Relaxed structures: P212121 BaSiO3(001) on F-43m ZnS(110)

4 cells of BaSiO3(001) on 5 of ZnS(110), with [010] along [001]; the film is strained by +3.9% and −3.7% in the plane and +0.4% along its normal. The learned potential PET-MAD placed the film on the substrate, for up to three pairs of terminations. DFT then relaxed up to 6 Å on each side of the interface, with the rest of the substrate held and the rest of the film rigid, and the same atoms of each slab alone.

The strained slab of P212121 BaSiO3(001) alone (24 Ba, 72 O and 24 Si atoms), relaxed in r2SCAN+rVV10:
120
Lattice="0 5.3705 0 -18.9875 0 0 0 0 30.24" pbc="T T F"
O -17.545 4.552 6.824
O -12.8 4.551 6.824
O -8.051 4.552 6.824
O -3.305 4.551 6.824
Ba -15.25 3.009 7.181
Ba -10.504 3.009 7.18
Ba -5.757 3.01 7.181
Ba -1.01 3.009 7.181
O -17.532 1.811 7.746
O -12.784 1.81 7.744
O -8.038 1.811 7.746
O -3.291 1.81 7.745
Si -17.836 0.253 7.948
Si -13.089 0.252 7.948
Si -8.342 0.253 7.948
Si -3.595 0.253 7.948
O -14.738 0.212 8.345
O -9.992 0.211 8.344
O -5.245 0.212 8.344
O -0.498 0.211 8.344
O -17.115 5.193 9.414
O -12.368 5.193 9.414
O -7.62 5.193 9.413
O -2.874 5.193 9.414
Si -15.481 5.081 9.755
Si -10.733 5.081 9.754
Si -5.987 5.081 9.755
Si -1.24 5.081 9.755
O -15.181 3.51 9.905
O -10.435 3.509 9.904
O -5.688 3.51 9.905
O -0.941 3.51 9.905
Ba -17.631 2.346 10.61
Ba -12.884 2.345 10.61
Ba -8.137 2.346 10.61
Ba -3.39 2.346 10.61
O -15.156 0.672 10.986
O -10.408 0.671 10.986
O -5.662 0.672 10.986
O -0.915 0.672 10.986
O -17.496 3.389 13.008
O -12.749 3.389 13.008
O -8.002 3.389 13.008
O -3.255 3.389 13.008
Ba -15.078 5.024 13.368
Ba -10.331 5.024 13.368
Ba -5.584 5.024 13.368
Ba -0.838 5.024 13.368
O -17.516 0.828 13.973
O -12.769 0.828 13.973
O -8.022 0.828 13.973
O -3.275 0.828 13.973
Si -17.213 2.38 14.211
Si -12.467 2.38 14.211
Si -7.72 2.38 14.211
Si -2.973 2.38 14.211
O -15.589 2.468 14.614
O -10.842 2.468 14.614
O -6.095 2.468 14.614
O -1.348 2.468 14.614
O -17.961 2.857 15.628
O -13.214 2.857 15.628
O -8.467 2.857 15.628
O -3.721 2.857 15.628
Si -14.84 2.943 16.032
Si -10.093 2.943 16.032
Si -5.346 2.943 16.032
Si -0.599 2.943 16.032
O -15.145 4.493 16.276
O -10.398 4.493 16.276
O -5.651 4.493 16.276
O -0.904 4.493 16.276
Ba -17.453 0.299 16.876
Ba -12.706 0.299 16.876
Ba -7.959 0.299 16.876
Ba -3.212 0.299 16.876
O -15.119 1.929 17.232
O -10.372 1.929 17.232
O -5.625 1.929 17.232
O -0.879 1.929 17.232
O -17.529 4.655 19.253
O -12.782 4.655 19.253
O -8.035 4.655 19.253
O -3.288 4.655 19.253
Ba -15.252 2.97 19.636
Ba -10.505 2.97 19.636
Ba -5.759 2.97 19.636
Ba -1.012 2.97 19.636
O -17.551 1.81 20.334
O -12.804 1.81 20.334
O -8.057 1.81 20.334
O -3.31 1.81 20.334
Si -17.853 0.239 20.487
Si -13.106 0.239 20.487
Si -8.359 0.239 20.487
Si -3.612 0.239 20.487
O -14.739 0.131 20.827
O -9.992 0.131 20.827
O -5.245 0.131 20.827
O -0.498 0.131 20.827
O -17.111 5.109 21.897
O -12.364 5.109 21.897
O -7.617 5.109 21.897
O -2.87 5.109 21.897
Si -15.463 5.077 22.297
Si -10.716 5.077 22.297
Si -5.969 5.077 22.297
Si -1.222 5.077 22.297
O -15.156 3.523 22.514
O -10.409 3.523 22.514
O -5.662 3.523 22.514
O -0.915 3.523 22.514
Ba -17.63 2.307 23.075
Ba -12.883 2.307 23.075
Ba -8.136 2.307 23.075
Ba -3.389 2.307 23.075
O -15.174 0.791 23.409
O -10.427 0.791 23.409
O -5.68 0.791 23.409
O -0.933 0.791 23.409
